Relaxed crystal structures

Ti2CoNi5 (Cmcm), relaxed in r2SCAN:
{"group": "Cmcm", "cell": {"a": 5.025, "b": 8.809, "c": 8.237}, "sites": [["Ti", "4a", 0, 0, 0], ["Ti", "4c", 0, 0.3365, 0.25], ["Co", "4c", 0, 0.8289, 0.25], ["Ni", "4b", 0, 0.5, 0], ["Ni", "8d", 0.25, 0.25, 0], ["Ni", "8g", 0.2585, 0.0887, 0.25]]}
